Relaxed structures from a DFT study of Ga on N's site in free-standing monolayer h-BN

They can include metastable forms and reference structures, such as a clean host or a free molecule. Learned potentials proposed many of the starting structures, and made any amorphous part.

A slab (B81GaN80, charge -1, net moment 1 μB), relaxed in HSE06:
162
Lattice="22.4557 0 0 -11.2278 19.4472 0 0 0 16" pbc="T T F"
B 12.476 -0.002 6.712
N 9.981 1.44 6.705
N 12.475 1.44 6.708
B 8.732 2.161 6.742
B 11.228 2.161 6.709
N 11.228 3.603 6.728
B 0 17.283 6.735
N -2.494 18.724 6.74
N 0 18.724 6.704
N 2.494 18.724 6.738
B -1.248 19.445 6.712
B 7.484 -0.001 6.787
B 14.972 -0.001 6.788
N 7.49 1.439 6.778
N 14.966 1.44 6.786
B 13.723 2.161 6.75
N 8.733 3.603 6.759
N 13.722 3.603 6.772
B 7.482 4.321 6.827
B 9.979 4.323 6.756
B 12.477 4.323 6.763
B 14.973 4.321 6.846
N 9.98 5.766 6.794
N 12.476 5.765 6.804
B 8.731 6.484 6.838
B 11.228 6.486 6.819
N 0 14.4 6.824
N 2.495 14.401 6.835
B -1.248 15.121 6.81
B 1.248 15.121 6.802
B 3.743 15.124 6.842
N -3.742 16.564 6.825
N -1.247 16.562 6.76
N 1.247 16.562 6.754
N 3.742 16.564 6.809
B -2.496 17.284 6.771
B 2.496 17.284 6.763
B 6.24 2.16 6.867
B 16.215 2.16 6.879
N 6.241 3.602 6.884
N 16.214 3.602 6.903
N 7.485 5.764 6.852
N 14.97 5.764 6.876
B 6.233 6.48 6.915
B 13.725 6.484 6.856
B 16.222 6.48 6.942
N 6.237 7.924 6.923
N 8.733 7.927 6.876
N 11.228 7.928 6.867
N 13.723 7.927 6.895
B 7.483 8.645 6.909
B 9.98 8.649 6.891
B 12.476 8.649 6.901
B 14.973 8.645 6.934
N 4.989 10.082 6.946
N 7.485 10.088 6.931
N 9.981 10.09 6.934
N 12.475 10.09 6.944
B 3.739 10.799 6.944
B 6.236 10.806 6.938
B 8.732 10.812 6.947
N -3.741 12.241 6.935
N -1.247 12.238 6.916
N 1.247 12.238 6.906
N 3.742 12.241 6.911
N 6.238 12.247 6.936
B -4.989 12.965 6.938
B -2.494 12.96 6.902
B 0 12.959 6.883
B 2.494 12.96 6.884
B 4.989 12.965 6.911
N -4.989 14.406 6.913
N -2.494 14.401 6.852
N 4.99 14.406 6.887
B -3.743 15.124 6.862
B 6.239 15.132 6.927
N -6.237 16.569 6.945
N 6.237 16.569 6.926
B -4.991 17.288 6.875
B 4.992 17.288 6.861
N -4.987 18.726 6.859
N 4.987 18.726 6.854
B 4.991 0.002 6.969
B 17.465 0.002 6.967
N 5.006 1.439 6.96
N 17.449 1.44 6.967
B 4.987 4.317 6.999
B 17.468 4.317 7.019
N 4.991 5.761 6.977
N 17.464 5.761 7.002
B 3.735 6.47 7.033
N -3.74 7.917 7.023
N 3.74 7.917 6.999
N 16.219 7.924 6.952
B -4.985 8.638 6.983
B -2.49 8.63 7.034
B 2.49 8.63 7.017
B 4.985 8.638 6.956
N -4.989 10.082 6.972
N -2.493 10.076 6.99
N 0 10.075 6.995
N 2.493 10.076 6.973
N 14.971 10.087 6.955
B -6.236 10.806 6.964
B -3.739 10.799 6.967
B -1.246 10.795 6.97
B 1.246 10.795 6.96
B 11.228 10.814 6.96
B 13.723 10.812 6.964
N -6.238 12.247 6.963
N 8.734 12.252 6.975
N 11.228 12.254 7.002
N 13.722 12.252 6.993
B -7.486 12.974 6.985
B 7.486 12.974 6.961
B 9.981 12.98 7.01
B 12.475 12.98 7.019
N -7.486 14.413 6.995
N 7.487 14.413 6.972
B -8.735 15.144 7.05
B -6.238 15.132 6.951
B 8.735 15.144 7.034
B -7.485 17.298 7.041
B 7.486 17.298 7.028
N 3.758 3.602 7.146
N -2.495 5.75 7.141
N 2.495 5.75 7.126
B -3.736 6.47 7.055
N -1.245 7.908 7.081
N 1.245 7.908 7.072
B 0 8.628 7.054
N 9.981 14.418 7.052
N 12.475 14.418 7.061
B 11.228 15.151 7.098
N -8.733 16.58 7.093
N 8.734 16.581 7.08
N -7.478 18.731 7.086
N 7.478 18.731 7.08
B 3.764 2.156 7.158
B 18.692 2.156 7.167
N 18.698 3.601 7.161
B 2.489 4.301 7.243
N 0 5.732 7.239
B -1.241 6.457 7.159
B 1.242 6.457 7.151
N 11.228 16.585 7.18
B -9.98 17.32 7.205
B 9.98 17.32 7.2
B 2.511 0.015 7.308
B 19.945 0.014 7.305
B 19.967 4.301 7.255
N 2.563 1.442 7.414
N 19.893 1.441 7.417
B 0.001 4.277 7.436
N -9.975 18.748 7.362
N 9.975 18.748 7.359
N -1.271 3.585 7.494
N 1.273 3.586 7.491
B -0.001 0.008 7.669
B 1.405 2.169 7.924
B 21.053 2.167 7.925
Ga 0.002 1.517 9.296

A slab (B81GaN80, charge -2), relaxed in r2SCAN+rVV10:
162
Lattice="22.4948 0 0 -11.2474 19.4811 0 0 0 16" pbc="T T F"
N -3.748 12.266 6.734
N -1.249 12.265 6.722
N 1.25 12.265 6.722
N 3.749 12.266 6.735
B -2.499 12.987 6.724
B 0 12.986 6.715
B 2.5 12.987 6.725
N -2.5 14.431 6.722
N 0 14.43 6.705
N 2.5 14.431 6.722
B -1.25 15.153 6.715
B 1.251 15.153 6.715
N -1.25 16.595 6.722
N 1.251 16.595 6.722
B 0 17.317 6.724
N 0 18.759 6.734
B 7.488 -0.001 6.831
B 9.994 -0.001 6.754
B 12.501 -0.001 6.754
B 15.008 -0.001 6.832
N 7.496 1.441 6.841
N 9.997 1.441 6.761
N 12.499 1.441 6.761
N 15 1.441 6.841
B 8.741 2.161 6.798
B 11.248 2.162 6.759
B 13.754 2.161 6.798
N 8.746 3.606 6.796
N 11.248 3.606 6.76
N 13.749 3.606 6.796
B 7.488 4.324 6.841
B 9.995 4.326 6.772
B 12.501 4.326 6.772
B 15.007 4.324 6.841
N 7.496 5.771 6.818
N 9.997 5.771 6.765
N 12.498 5.771 6.765
N 14.999 5.771 6.817
B 6.239 6.488 6.841
B 8.743 6.491 6.781
B 11.248 6.492 6.759
B 13.752 6.491 6.781
B 16.256 6.488 6.841
N -3.746 7.935 6.841
N 3.747 7.935 6.841
N 6.246 7.936 6.796
N 8.747 7.936 6.765
N 11.248 7.937 6.755
N 13.749 7.936 6.765
N 16.249 7.936 6.796
B -2.493 8.649 6.832
B 2.494 8.649 6.832
B -4.992 8.654 6.798
B 4.993 8.654 6.798
B 7.494 8.657 6.772
B 9.996 8.659 6.759
B 12.499 8.659 6.759
B 15.002 8.657 6.772
N -4.997 10.101 6.761
N -2.497 10.099 6.77
N 0 10.099 6.778
N 2.498 10.099 6.77
N 4.997 10.101 6.762
N 7.497 10.102 6.76
N 9.997 10.103 6.765
N 12.498 10.103 6.765
N 14.998 10.102 6.76
B -6.246 10.824 6.759
B -3.746 10.82 6.754
B -1.248 10.818 6.756
B 1.249 10.818 6.756
B 3.746 10.82 6.754
B 6.246 10.824 6.759
B 8.747 10.828 6.772
B 11.248 10.829 6.781
B 13.748 10.828 6.772
N -6.247 12.268 6.761
N 6.248 12.268 6.762
N 8.748 12.269 6.796
N 11.248 12.269 6.817
N 13.748 12.269 6.796
B -7.499 12.995 6.798
B -4.999 12.991 6.754
B 5 12.991 6.754
B 7.499 12.995 6.798
B 9.998 12.999 6.841
B 12.497 12.999 6.841
N -7.498 14.434 6.841
N -5 14.433 6.77
N 5 14.433 6.77
N 7.498 14.434 6.841
B -6.253 15.162 6.831
B -3.752 15.155 6.756
B 3.753 15.155 6.756
B 6.254 15.162 6.832
N -3.751 16.596 6.778
N 3.751 16.596 6.778
B -2.504 17.317 6.756
B 2.504 17.317 6.756
N -2.502 18.759 6.77
N 2.503 18.759 6.77
B 6.236 2.16 6.926
B 16.26 2.16 6.926
N 6.247 3.606 6.916
N 16.248 3.606 6.916
N 4.997 5.772 6.916
N 17.498 5.772 6.916
B -3.738 6.485 6.926
B 3.739 6.485 6.926
N -1.247 7.932 6.888
N 1.247 7.932 6.888
B 0 8.649 6.853
N 9.997 14.433 6.916
N 12.498 14.433 6.916
B -8.75 15.166 6.926
B 8.751 15.166 6.926
N -6.251 16.6 6.888
N 6.252 16.6 6.888
B -5.007 17.321 6.852
B 5.007 17.321 6.852
N -5.004 18.76 6.888
N 5.005 18.76 6.888
B 4.982 0.001 7.018
B 17.513 0.001 7.018
N 5 1.442 7.026
N 17.495 1.442 7.026
B 4.984 4.321 6.998
B 17.511 4.321 6.998
N -2.499 5.774 7.026
N 2.499 5.774 7.026
B -1.242 6.478 7.018
B 1.243 6.478 7.018
B 11.248 15.169 6.998
N -8.746 16.595 7.026
N 8.747 16.595 7.026
B -7.508 17.33 7.018
B 7.508 17.33 7.018
N 0 5.763 7.127
N -7.506 18.764 7.127
N 7.506 18.764 7.127
B 3.738 2.155 7.212
B 18.758 2.155 7.212
N 3.757 3.612 7.16
N 18.739 3.612 7.16
B -2.485 4.323 7.212
B 2.486 4.323 7.212
N 11.248 16.587 7.16
B -9.995 17.331 7.212
B 9.996 17.331 7.212
B 2.484 0.009 7.4
B 20.012 0.009 7.4
B 0 4.31 7.4
N 2.534 1.452 7.49
N 19.962 1.452 7.49
N -1.274 3.633 7.49
N 1.275 3.633 7.49
N -9.988 18.726 7.49
N 9.989 18.726 7.49
B 1.378 2.238 8.03
B 21.117 2.238 8.03
B 11.248 19.333 8.03
Ga 0 1.443 9.295

A slab (B81GaN80, charge -2, net moment 2 μB), relaxed in r2SCAN+rVV10:
162
Lattice="22.4948 0 0 -11.2474 19.4811 0 0 0 16" pbc="T T F"
B 11.248 6.492 6.748
N 11.248 7.937 6.742
B 9.997 8.659 6.748
B 12.498 8.659 6.748
B 9.995 -0.001 6.787
B 12.5 -0.001 6.788
N 9.997 1.442 6.782
N 12.498 1.442 6.782
B 8.744 2.162 6.81
B 11.248 2.162 6.772
B 13.751 2.162 6.811
N 8.747 3.606 6.797
N 11.248 3.606 6.762
N 13.749 3.606 6.798
B 7.493 4.326 6.838
B 9.996 4.327 6.768
B 12.5 4.327 6.769
B 15.003 4.326 6.839
N 7.497 5.771 6.81
N 9.997 5.771 6.755
N 12.498 5.771 6.756
N 14.999 5.771 6.811
B 6.243 6.49 6.839
B 8.745 6.492 6.771
B 13.75 6.492 6.771
B 16.252 6.49 6.84
N 6.247 7.936 6.799
N 8.747 7.936 6.756
N 13.748 7.936 6.757
N 16.249 7.936 6.8
B -4.994 8.656 6.814
B 4.995 8.656 6.814
B 7.495 8.657 6.77
B 15 8.657 6.77
N -4.997 10.101 6.785
N -2.497 10.098 6.815
N 0 10.098 6.834
N 2.498 10.098 6.815
N 4.997 10.101 6.785
N 7.497 10.102 6.764
N 9.998 10.103 6.756
N 12.498 10.103 6.756
N 14.998 10.102 6.764
B -6.246 10.824 6.775
B -3.746 10.821 6.791
B -1.248 10.819 6.809
B 1.249 10.819 6.809
B 3.747 10.821 6.791
B 6.247 10.824 6.775
B 8.747 10.826 6.77
B 11.248 10.827 6.771
B 13.748 10.826 6.769
N -6.248 12.267 6.784
N -3.748 12.266 6.778
N -1.249 12.265 6.779
N 1.25 12.265 6.78
N 3.749 12.266 6.779
N 6.248 12.267 6.785
N 8.748 12.268 6.798
N 11.248 12.268 6.81
N 13.747 12.268 6.798
B -7.498 12.992 6.812
B -4.999 12.99 6.789
B -2.499 12.987 6.777
B 0 12.986 6.775
B 2.5 12.987 6.778
B 4.999 12.99 6.79
B 7.499 12.992 6.813
B 9.998 12.994 6.838
B 12.497 12.994 6.838
N -5 14.433 6.813
N -2.5 14.431 6.778
N 0 14.43 6.766
N 2.5 14.431 6.779
N 5.001 14.433 6.814
B -3.751 15.154 6.806
B -1.25 15.152 6.773
B 1.251 15.152 6.774
B 3.752 15.154 6.807
N -3.752 16.597 6.83
N -1.25 16.595 6.777
N 1.251 16.595 6.778
N 3.752 16.597 6.831
B -2.503 17.317 6.805
B 0 17.316 6.775
B 2.503 17.317 6.806
N -2.503 18.759 6.811
N 0 18.759 6.776
N 2.503 18.759 6.812
B 7.49 -0.001 6.867
B 15.005 -0.001 6.869
N 7.497 1.442 6.862
N 14.999 1.442 6.863
B 6.243 2.162 6.941
B 16.252 2.162 6.943
N 6.248 3.607 6.919
N 16.247 3.607 6.92
N 4.998 5.772 6.92
N 17.497 5.772 6.921
B -3.744 6.489 6.945
B 3.744 6.489 6.944
N -3.747 7.935 6.866
N -1.247 7.93 6.939
N 1.247 7.93 6.939
N 3.747 7.935 6.866
B -2.494 8.651 6.872
B 0 8.651 6.906
B 2.495 8.651 6.871
N -7.498 14.433 6.862
N 7.498 14.433 6.864
N 9.998 14.432 6.917
N 12.498 14.432 6.917
B -8.748 15.158 6.941
B -6.252 15.16 6.868
B 6.253 15.16 6.869
B 8.749 15.158 6.942
N -6.253 16.6 6.935
N 6.253 16.6 6.936
B -5.005 17.32 6.902
B 5.005 17.32 6.903
N -5.005 18.761 6.934
N 5.006 18.761 6.936
B 4.992 4.325 7.002
B 17.503 4.325 7.003
B 11.248 15.16 6.998
B 4.987 0.001 7.065
B 17.508 0.001 7.067
N 5.004 1.443 7.059
N 17.491 1.443 7.061
N -2.501 5.776 7.062
N 2.502 5.776 7.061
B -1.244 6.482 7.07
B 1.245 6.482 7.069
N -8.745 16.591 7.057
N 8.746 16.591 7.058
B -7.505 17.327 7.065
B 7.506 17.327 7.066
N 3.76 3.613 7.179
N 18.735 3.613 7.181
N 0 5.761 7.197
N 11.248 16.584 7.173
B -9.991 17.312 7.248
B 9.992 17.313 7.248
N -7.507 18.765 7.192
N 7.508 18.765 7.194
B 3.757 2.161 7.253
B 18.738 2.161 7.255
B -2.5 4.336 7.255
B 2.5 4.336 7.253
B 2.494 0.004 7.491
B 20.001 0.004 7.492
B 0 4.322 7.495
N 2.553 1.457 7.58
N 19.942 1.457 7.582
N -1.288 3.645 7.581
N 1.289 3.645 7.579
N -9.984 18.707 7.573
N 9.985 18.708 7.574
B 1.447 2.277 8.114
B 21.048 2.278 8.117
B 11.248 19.259 8.103
Ga 0.001 1.443 9.258

A slab (B81GaN80, charge -2), relaxed in HSE06:
162
Lattice="22.4557 0 0 -11.2278 19.4472 0 0 0 16" pbc="T T F"
B 9.977 -0.001 6.75
B 12.479 -0.001 6.75
N 11.228 7.923 6.747
N -4.988 10.084 6.743
N -2.493 10.082 6.746
N 2.493 10.082 6.745
N 4.988 10.084 6.742
N 7.484 10.085 6.746
N 14.972 10.085 6.748
B -6.235 10.806 6.744
B -3.739 10.802 6.733
B -1.246 10.8 6.73
B 1.246 10.8 6.73
B 3.74 10.802 6.732
B 6.235 10.806 6.743
N -6.237 12.247 6.745
N -3.742 12.246 6.713
N -1.247 12.245 6.697
N 1.247 12.245 6.697
N 3.742 12.246 6.713
N 6.237 12.247 6.744
B -4.99 12.969 6.735
B -2.495 12.965 6.703
B 0 12.964 6.692
B 2.495 12.965 6.702
B 4.991 12.969 6.735
N -2.495 14.406 6.702
N 0 14.406 6.685
N 2.496 14.406 6.702
B -3.745 15.13 6.738
B -1.248 15.127 6.698
B 1.249 15.127 6.697
B 3.746 15.13 6.738
N -1.248 16.567 6.709
N 1.248 16.567 6.709
B -2.499 17.288 6.744
B 0 17.287 6.715
B 2.5 17.288 6.744
N 0 18.727 6.729
B 7.474 -0.001 6.822
B 14.982 -0.001 6.822
N 7.483 1.439 6.834
N 9.979 1.439 6.76
N 12.477 1.439 6.761
N 14.974 1.439 6.834
B 8.725 2.158 6.795
B 11.228 2.158 6.759
B 13.731 2.158 6.795
N 8.731 3.6 6.793
N 11.228 3.6 6.761
N 13.725 3.6 6.794
B 7.474 4.316 6.835
B 9.977 4.318 6.77
B 12.479 4.318 6.771
B 14.982 4.316 6.836
N 7.483 5.761 6.809
N 9.979 5.761 6.761
N 12.477 5.761 6.762
N 14.973 5.761 6.811
B 6.227 6.476 6.829
B 8.727 6.48 6.774
B 11.228 6.481 6.755
B 13.729 6.48 6.775
B 16.229 6.476 6.831
N -3.739 7.922 6.821
N 3.74 7.922 6.82
N 6.235 7.922 6.782
N 8.731 7.923 6.756
N 13.725 7.923 6.757
N 16.221 7.923 6.784
B -4.983 8.639 6.782
B -2.488 8.634 6.808
B 0 8.634 6.825
B 2.489 8.634 6.807
B 4.983 8.639 6.78
B 7.48 8.642 6.76
B 9.979 8.645 6.751
B 12.478 8.645 6.751
B 14.976 8.642 6.761
N 0 10.082 6.751
N 9.98 10.086 6.755
N 12.476 10.086 6.755
B 8.731 10.81 6.76
B 11.228 10.811 6.771
B 13.725 10.81 6.76
N 8.732 12.248 6.783
N 11.228 12.248 6.806
N 13.724 12.248 6.784
B -7.486 12.974 6.783
B 7.486 12.974 6.783
B 9.981 12.978 6.829
B 12.475 12.978 6.829
N -7.485 14.41 6.825
N -4.991 14.409 6.752
N 4.991 14.409 6.751
N 7.485 14.41 6.824
B -6.242 15.136 6.814
B 6.243 15.137 6.814
N -3.744 16.568 6.763
N 3.745 16.568 6.762
B -4.998 17.292 6.836
B 4.999 17.292 6.836
N -2.497 18.727 6.762
N 2.498 18.727 6.762
B 6.223 2.156 6.915
B 16.233 2.156 6.916
N 6.236 3.6 6.906
N 16.22 3.6 6.907
N 4.988 5.762 6.901
N 17.469 5.762 6.903
B -3.73 6.473 6.908
B 3.73 6.473 6.906
N -1.245 7.919 6.861
N 1.245 7.919 6.861
N 9.98 14.409 6.902
N 12.476 14.409 6.902
B -8.735 15.142 6.91
B 8.736 15.142 6.91
N -6.24 16.571 6.869
N 6.24 16.571 6.869
N -4.995 18.727 6.873
N 4.995 18.727 6.872
B 4.972 0.002 6.998
B 17.484 0.002 6.998
N 4.99 1.439 7.008
N 17.466 1.439 7.009
B 4.973 4.312 6.984
B 17.483 4.312 6.985
N -2.493 5.763 7.003
N 2.494 5.763 7.002
B -1.239 6.467 6.99
B 1.24 6.466 6.99
B 11.228 15.146 6.983
N -8.731 16.568 7.006
N 8.732 16.568 7.006
B -7.495 17.302 6.996
B 7.496 17.302 6.996
N 3.749 3.605 7.139
N 18.708 3.605 7.14
N 0 5.754 7.095
N 11.228 16.56 7.139
N -7.492 18.732 7.101
N 7.493 18.732 7.101
B 3.725 2.15 7.19
B 18.731 2.15 7.191
B -2.477 4.313 7.188
B 2.477 4.313 7.187
B -9.979 17.307 7.189
B 9.98 17.307 7.189
B 2.477 0.011 7.365
B 19.98 0.012 7.365
B 0 4.301 7.362
N 2.524 1.449 7.454
N 19.932 1.449 7.454
N -1.268 3.623 7.453
N 1.269 3.623 7.453
N -9.972 18.699 7.454
N 9.973 18.699 7.454
B 1.354 2.223 7.991
B 21.103 2.223 7.991
B 11.228 19.325 7.992
Ga 0 1.442 9.315

A slab (B81GaN80, charge +2), relaxed in HSE06:
162
Lattice="22.4557 0 0 -11.2278 19.4472 0 0 0 16" pbc="T T F"
N -1.265 3.576 6.748
N 18.685 3.601 6.745
B 17.425 4.33 6.745
B 19.917 4.322 6.737
N -2.528 5.752 6.727
N -0.041 5.754 6.74
N 17.43 5.763 6.735
B -1.292 6.487 6.726
B 1.205 6.487 6.749
B 16.179 6.489 6.74
B 18.673 6.485 6.725
N -3.78 7.921 6.72
N -1.287 7.919 6.72
N 1.207 7.918 6.738
N 16.18 7.926 6.731
B -2.537 8.646 6.717
B -0.041 8.646 6.726
B 2.454 8.647 6.746
B 14.931 8.648 6.735
B 17.426 8.646 6.722
N -5.029 10.086 6.72
N -2.535 10.084 6.719
N -0.039 10.082 6.726
N 2.456 10.083 6.74
N 12.436 10.09 6.739
N 14.931 10.089 6.727
B -3.783 10.805 6.722
B -1.287 10.805 6.725
B 1.208 10.806 6.734
B 3.704 10.808 6.746
B 11.189 10.809 6.742
B 13.684 10.807 6.729
B 16.178 10.806 6.723
N -3.783 12.248 6.732
N -1.287 12.246 6.736
N 1.209 12.247 6.74
N 3.705 12.248 6.746
N -6.279 12.25 6.727
N 6.202 12.251 6.75
N 8.696 12.252 6.747
N 11.189 12.253 6.736
N 13.683 12.252 6.727
B -5.031 12.963 6.738
B -2.534 12.963 6.742
B -0.038 12.966 6.744
B 2.458 12.968 6.747
B 4.953 12.97 6.749
B 7.449 12.972 6.749
B 9.942 12.969 6.742
B 12.436 12.968 6.731
B 14.929 12.966 6.729
N -7.529 14.417 6.743
N 9.945 14.418 6.745
N 12.435 14.418 6.736
B 11.188 15.129 6.742
B 13.679 15.13 6.744
B 2.452 0.005 6.809
B 12.445 0.009 6.815
B 14.937 0.009 6.783
B 17.428 0.01 6.768
B 19.916 0.005 6.764
B 22.418 0.018 6.77
N 2.407 1.444 6.837
N 12.44 1.449 6.824
N 14.941 1.449 6.784
N 17.446 1.449 6.764
N 19.965 1.445 6.762
B 1.175 2.154 6.798
B 13.691 2.171 6.8
B 16.185 2.17 6.769
B 18.68 2.174 6.756
B 21.164 2.173 6.76
N 1.178 3.563 6.784
N 3.686 3.598 6.845
N 11.19 3.608 6.843
N 13.688 3.608 6.794
N 16.186 3.607 6.761
B -0.045 4.336 6.754
B 2.442 4.318 6.799
B 4.941 4.335 6.839
B 9.95 4.334 6.85
B 12.443 4.332 6.808
B 14.934 4.33 6.769
N 2.444 5.746 6.776
N 4.944 5.76 6.811
N 7.443 5.764 6.828
N 9.941 5.767 6.82
N 12.438 5.768 6.79
N 14.934 5.767 6.758
B 3.696 6.484 6.782
B 6.197 6.491 6.805
B 8.697 6.492 6.811
B 11.193 6.491 6.792
B 13.686 6.49 6.765
N 3.699 7.917 6.764
N 6.196 7.923 6.782
N 8.693 7.926 6.785
N 11.189 7.928 6.771
N 13.685 7.928 6.75
B 4.949 8.647 6.766
B 7.447 8.649 6.774
B 9.943 8.65 6.769
B 12.438 8.649 6.752
N 4.951 10.084 6.754
N 7.446 10.087 6.759
N 9.942 10.089 6.753
B 6.199 10.809 6.753
B 8.695 10.809 6.752
N -5.033 14.411 6.763
N -2.536 14.41 6.766
N -0.039 14.41 6.762
N 2.458 14.412 6.757
N 4.956 14.413 6.754
N 7.453 14.418 6.753
B -6.28 15.121 6.768
B -3.782 15.119 6.782
B -1.284 15.124 6.775
B 1.211 15.129 6.766
B 3.707 15.131 6.76
B 6.202 15.132 6.756
B 8.698 15.135 6.752
N -8.78 16.587 6.761
N -6.283 16.576 6.812
N -3.786 16.573 6.828
N -1.288 16.572 6.802
N 1.21 16.574 6.783
N 3.709 16.575 6.77
N 6.208 16.578 6.763
N 8.708 16.59 6.759
N 11.191 16.587 6.751
B -7.531 17.284 6.795
B -2.529 17.28 6.823
B -0.034 17.29 6.802
B 2.461 17.293 6.782
B 4.955 17.294 6.768
B 7.45 17.293 6.763
B 9.95 17.299 6.758
B 12.426 17.296 6.759
N -7.536 18.739 6.825
N -0.038 18.735 6.826
N 2.461 18.736 6.794
N 4.96 18.738 6.773
N 7.46 18.741 6.766
N -10.036 18.772 6.774
N 9.965 18.778 6.764
B 4.932 0.003 6.872
B 9.955 0.007 6.853
N 4.931 1.447 6.938
N 9.94 1.448 6.888
B 3.67 2.178 6.874
B 6.183 2.186 6.892
B 8.712 2.18 6.919
B 11.2 2.173 6.851
N 6.189 3.606 6.869
N 8.691 3.606 6.89
B 7.45 4.337 6.861
B -5.032 17.27 6.856
N -5.036 18.739 6.939
N -2.536 18.733 6.853
B -3.768 19.441 6.865
N 7.433 1.443 6.986
Ga 6.495 0.676 9.283

A slab (B81GaN80, charge +1, net moment 1 μB), relaxed in HSE06:
162
Lattice="22.4557 0 0 -11.2278 19.4472 0 0 0 16" pbc="T T F"
Ga 0.074 1.484 6.781
B 1.384 2.24 8.541
N 2.523 1.459 8.823
N 1.278 3.616 8.824
B 2.491 0.03 8.971
B 3.781 2.183 8.961
N -1.193 3.499 9.041
N 3.766 3.615 8.974
B 0.024 4.303 8.971
B 2.533 4.344 8.962
N -10.041 18.825 9.042
B 4.989 0.012 9.068
B 7.484 0.005 9.125
B 22.368 0.056 9.107
N 7.491 1.446 9.122
N 5.001 1.451 9.053
B 21.212 2.056 9.104
B 6.255 2.172 9.092
B 8.741 2.166 9.14
N 6.252 3.61 9.092
N 8.743 3.606 9.141
N 18.731 3.577 9.149
B 5.017 4.337 9.057
B 7.502 4.331 9.124
B 19.985 4.271 9.103
N -2.472 5.713 9.109
N 0.01 5.731 9.053
N 2.51 5.766 9.053
N 5.005 5.771 9.093
N 7.497 5.769 9.133
B -3.728 6.457 9.139
B -1.238 6.46 9.101
B 1.257 6.476 9.068
B 3.761 6.492 9.093
B 6.254 6.492 9.125
N -3.732 7.899 9.147
N -1.243 7.898 9.126
N 1.25 7.909 9.108
N 3.75 7.925 9.124
N 6.247 7.929 9.142
B -2.491 8.628 9.142
B 0.001 8.632 9.125
B 2.499 8.64 9.126
B 4.999 8.648 9.142
N -0.002 10.07 9.141
N 2.494 10.077 9.144
B -1.251 10.795 9.149
B 1.244 10.796 9.147
N -7.501 14.426 9.148
B -6.249 15.136 9.143
B -3.752 15.127 9.149
B -8.748 15.151 9.14
N -8.763 16.611 9.11
N -6.257 16.583 9.126
N -3.755 16.571 9.141
N 11.216 16.594 9.15
B -7.5 17.305 9.102
B -4.999 17.293 9.125
B -2.503 17.287 9.146
B 12.444 17.333 9.104
N -5 18.736 9.108
N -2.502 18.729 9.143
N -7.507 18.751 9.054
B 9.977 0.001 9.154
B 12.468 -0.001 9.176
N 9.983 1.442 9.154
N 12.475 1.44 9.176
N 14.968 1.437 9.195
N 17.463 1.431 9.202
N 19.959 1.411 9.171
B 18.7 2.148 9.178
B 11.23 2.163 9.165
B 13.72 2.16 9.184
B 16.211 2.156 9.194
N 11.235 3.603 9.165
N 13.729 3.6 9.18
N 16.227 3.594 9.182
B 9.991 4.327 9.155
B 12.482 4.324 9.173
B 14.975 4.32 9.18
B 17.472 4.311 9.164
N 17.479 5.746 9.156
N 9.99 5.767 9.158
N 12.484 5.764 9.172
N 14.98 5.758 9.174
B 8.746 6.49 9.151
B 11.237 6.487 9.167
B 13.73 6.484 9.174
B 16.226 6.476 9.167
N 8.742 7.929 9.159
N 11.236 7.928 9.17
N 13.731 7.924 9.173
N 16.226 7.915 9.166
B -4.983 8.632 9.16
B 7.495 8.649 9.157
B 9.989 8.649 9.168
B 12.483 8.647 9.173
B 14.977 8.643 9.171
N -4.988 10.075 9.162
N -2.496 10.069 9.15
N 4.993 10.085 9.156
N 7.491 10.089 9.167
N 9.986 10.09 9.174
N 12.48 10.09 9.174
N 14.973 10.085 9.171
B -6.237 10.805 9.166
B -3.743 10.798 9.157
B 3.742 10.8 9.156
B 6.241 10.805 9.167
B 8.738 10.808 9.175
B 11.233 10.81 9.176
B 13.726 10.809 9.172
N -3.749 12.241 9.157
N -1.254 12.236 9.154
N 1.241 12.236 9.156
N 3.738 12.239 9.166
N 6.237 12.245 9.178
N -6.244 12.25 9.162
N 8.735 12.25 9.182
N 11.229 12.255 9.176
N 13.72 12.255 9.167
B -7.491 12.977 9.161
B -4.996 12.967 9.158
B -2.502 12.961 9.155
B -0.007 12.958 9.156
B 2.489 12.958 9.165
B 4.985 12.959 9.178
B 7.484 12.963 9.186
B 9.981 12.969 9.181
B 12.474 12.975 9.168
N -5.003 14.412 9.151
N -2.506 14.404 9.154
N -0.009 14.4 9.16
N 2.487 14.399 9.172
N 4.983 14.4 9.188
N 7.481 14.405 9.196
N 9.979 14.417 9.183
N 12.468 14.425 9.157
B -1.257 15.123 9.156
B 1.238 15.12 9.168
B 3.733 15.118 9.185
B 6.227 15.116 9.2
B 8.725 15.122 9.195
B 11.222 15.136 9.165
N -1.258 16.565 9.155
N 1.238 16.562 9.172
N 3.732 16.56 9.193
N 6.225 16.558 9.211
N 8.723 16.568 9.203
B -0.009 17.284 9.164
B 2.484 17.281 9.185
B 4.975 17.277 9.207
B 7.465 17.269 9.214
B 9.963 17.281 9.179
N -0.006 18.726 9.165
N 2.487 18.723 9.187
N 4.977 18.72 9.211
N 7.462 18.713 9.219
N 9.954 18.74 9.173
B 3.729 19.443 9.199
B 6.213 19.438 9.214
B 8.686 19.42 9.198
